Relaxed structures from a DFT study of the ligand transfer O* + CCl4 → O-CCl3* + Cl*, which hands Cl to a top Hf atom (originally bonded to 6 O) on bare monoclinic HfO2(-111)

They can include metastable forms and reference structures, such as a clean host or a free molecule. Learned potentials proposed many of the starting structures, and made any amorphous part.

A slab (CCl4Hf36O72), relaxed in r2SCAN+rVV10 with the first 36 atoms held:
113
Lattice="11.8704 0 0 -4.9449 11.0328 0 0 0 25" pbc="T T F"
O 7.925 3.174 6
O 2.319 6.852 6
O -3.286 10.529 6
O 10.59 0.415 6.448
O 4.985 4.093 6.448
O -0.62 7.771 6.448
O 4.385 0.5 6.553
O -1.22 4.177 6.553
O 5.045 7.855 6.553
O 8.164 0.628 6.949
Hf 9.442 2.306 6.904
O 2.559 4.306 6.949
Hf 3.837 5.984 6.904
O -3.046 7.983 6.949
Hf -1.768 9.662 6.904
O 1.771 1.988 7.136
O 8.036 5.665 7.136
O 2.431 9.343 7.136
Hf 3.791 2.556 7.16
Hf -1.815 6.234 7.16
Hf 4.451 9.911 7.16
Hf 6.25 0.095 7.445
Hf 0.579 0.316 7.425
Hf 0.645 3.773 7.445
Hf 6.844 3.994 7.425
Hf 6.91 7.45 7.445
Hf 1.239 7.671 7.425
O 5.826 2.099 7.943
O 0.221 5.776 7.943
O 6.486 9.454 7.943
O -0.571 2.208 8.154
O 5.695 5.886 8.154
O 0.089 9.564 8.154
O 8.513 3.061 8.492
O 2.908 6.738 8.492
O -2.697 10.416 8.492
O 3.737 2.91 9.118
O -1.868 6.559 9.13
O 4.396 10.268 9.135
O 6.644 0.172 9.498
O 1.026 3.858 9.502
O 7.298 7.542 9.493
O 0.23 0.274 9.734
O 6.483 3.942 9.73
O 0.897 7.626 9.733
Hf 5.501 2.019 10.038
Hf -0.116 5.702 10.035
Hf 6.135 9.389 10.029
O 4.222 0.42 10.171
O -1.386 4.106 10.249
O 4.866 7.793 10.168
Hf -0.303 2.255 10.308
Hf 5.991 5.925 10.277
Hf 0.382 9.598 10.273
Hf 8.511 3.522 10.503
Hf 2.935 7.228 10.506
Hf -2.659 10.868 10.455
O 9.649 1.678 10.577
O 4.056 5.357 10.61
O -1.567 9.025 10.555
Hf 2.777 3.784 10.716
Hf -2.845 7.431 10.738
Hf 8.363 0.101 10.775
O 1.775 1.828 11.031
O 8.039 5.51 11.032
O 2.435 9.206 11.063
O 7.23 1.92 11.272
O 1.619 5.605 11.286
O -3.984 9.286 11.273
O 4.431 2.811 11.6
O -1.069 6.603 11.626
O 5.187 10.252 11.649
O 6.064 6.548 12.241
O 0.404 10.057 12.289
O -0.222 2.667 12.371
O 8.875 3.561 12.633
O 3.198 7.257 12.624
O -2.35 10.937 12.572
O 2.426 3.671 12.825
O -3.168 7.371 12.819
O 8.034 0.039 12.877
Hf 1.558 1.684 13.152
O 6.4 3.854 13.159
Hf 7.643 5.472 13.341
Hf -3.579 9.358 13.326
Hf 2.002 5.666 13.36
Hf 2.095 9.14 13.351
Hf 7.617 2.039 13.461
Hf 4.484 3.258 13.549
Hf -1.123 6.911 13.59
Hf 5.173 10.595 13.612
O 0.301 0.149 13.665
O 0.057 5.086 13.744
O 0.899 7.445 13.708
O 5.687 1.516 13.812
Hf 5.08 7.184 13.836
Hf -1.342 3.517 13.856
O 6.41 8.857 13.887
Hf -0.491 10.838 13.882
O 9.696 1.548 14.106
O 3.952 5.297 14.112
O -1.718 8.982 14.207
O 3.264 1.667 14.293
O -2.332 5.414 14.256
O 3.956 9.045 14.304
O 6.555 6.253 14.754
O 1.019 9.981 14.778
O 0.522 2.609 14.881
Cl 7.795 3.152 15.683
C 0.714 3.033 16.075
Cl 1.99 4.394 16.154
Cl -0.883 3.773 16.643
Cl 1.227 1.799 17.245

A slab (CCl4Hf36O72), relaxed in r2SCAN+rVV10 with the first 36 atoms held:
113
Lattice="11.8704 0 0 -4.9449 11.0328 0 0 0 25" pbc="T T F"
O 7.925 3.174 6
O 2.319 6.852 6
O -3.286 10.529 6
O 10.59 0.415 6.448
O 4.985 4.093 6.448
O -0.62 7.771 6.448
O 4.385 0.5 6.553
O -1.22 4.177 6.553
O 5.045 7.855 6.553
O 8.164 0.628 6.949
Hf 9.442 2.306 6.904
O 2.559 4.306 6.949
Hf 3.837 5.984 6.904
O -3.046 7.983 6.949
Hf -1.768 9.662 6.904
O 1.771 1.988 7.136
O 8.036 5.665 7.136
O 2.431 9.343 7.136
Hf 3.791 2.556 7.16
Hf -1.815 6.234 7.16
Hf 4.451 9.911 7.16
Hf 6.25 0.095 7.445
Hf 0.579 0.316 7.425
Hf 0.645 3.773 7.445
Hf 6.844 3.994 7.425
Hf 6.91 7.45 7.445
Hf 1.239 7.671 7.425
O 5.826 2.099 7.943
O 0.221 5.776 7.943
O 6.486 9.454 7.943
O -0.571 2.208 8.154
O 5.695 5.886 8.154
O 0.089 9.564 8.154
O 8.513 3.061 8.492
O 2.908 6.738 8.492
O -2.697 10.416 8.492
O 3.731 2.904 9.131
O -1.868 6.569 9.123
O 4.402 10.261 9.129
O 6.643 0.186 9.497
O 1.034 3.85 9.506
O 7.296 7.543 9.493
O 0.235 0.279 9.729
O 6.485 3.945 9.731
O 0.884 7.62 9.741
Hf 5.481 2.03 10.023
Hf -0.099 5.701 10.041
Hf 6.142 9.381 10.029
O 4.216 0.425 10.166
O -1.384 4.099 10.205
O 4.868 7.795 10.185
Hf -0.302 2.251 10.296
Hf 5.975 5.94 10.291
Hf 0.389 9.598 10.285
Hf 8.528 3.549 10.484
Hf 2.922 7.211 10.518
Hf -2.657 10.871 10.46
O 9.641 1.681 10.58
O 4.049 5.353 10.576
O -1.553 9.02 10.594
Hf 8.371 0.08 10.742
Hf -2.843 7.425 10.725
Hf 2.769 3.801 10.756
O 1.78 1.828 11.042
O 8.008 5.52 11.038
O 2.44 9.197 11.041
O 7.224 1.935 11.278
O 1.625 5.596 11.285
O -3.982 9.289 11.266
O 4.497 2.861 11.634
O -1.151 6.498 11.614
O 5.203 10.269 11.632
O 6.008 6.483 12.291
O 0.454 10.164 12.271
O -0.234 2.686 12.364
O 8.882 3.574 12.598
O 3.244 7.247 12.627
O -2.356 10.941 12.58
O 8.053 0.021 12.828
O -3.173 7.385 12.815
O 2.392 3.671 12.852
Hf 1.562 1.697 13.158
Hf 7.626 1.997 13.325
Hf 7.618 5.522 13.343
O 0.797 7.502 13.286
Hf -3.597 9.365 13.321
Hf 2.037 5.711 13.45
Hf 2.098 9.109 13.354
O 0.278 0.17 13.638
Hf 4.506 3.214 13.591
O 6.527 3.789 13.551
Hf -1.135 6.928 13.563
Hf 5.17 10.618 13.594
Hf -1.319 3.563 13.832
O 5.756 1.471 13.92
O 0.084 5.143 13.866
Hf 5.017 7.172 13.935
O 6.393 8.866 13.86
Hf -0.479 10.815 13.882
O 4.066 5.165 13.987
O 9.52 1.654 14.217
O -1.721 8.975 14.192
O 3.28 1.649 14.298
O -2.368 5.382 14.266
O 3.993 9.12 14.254
O 6.586 6.306 14.791
O 0.992 9.895 14.777
O 0.459 2.581 14.866
Cl 2.57 6.911 15.642
C 0.447 2.624 16.153
Cl -1.137 3.586 16.606
Cl 0.316 1.017 16.945
Cl 1.808 3.525 16.866
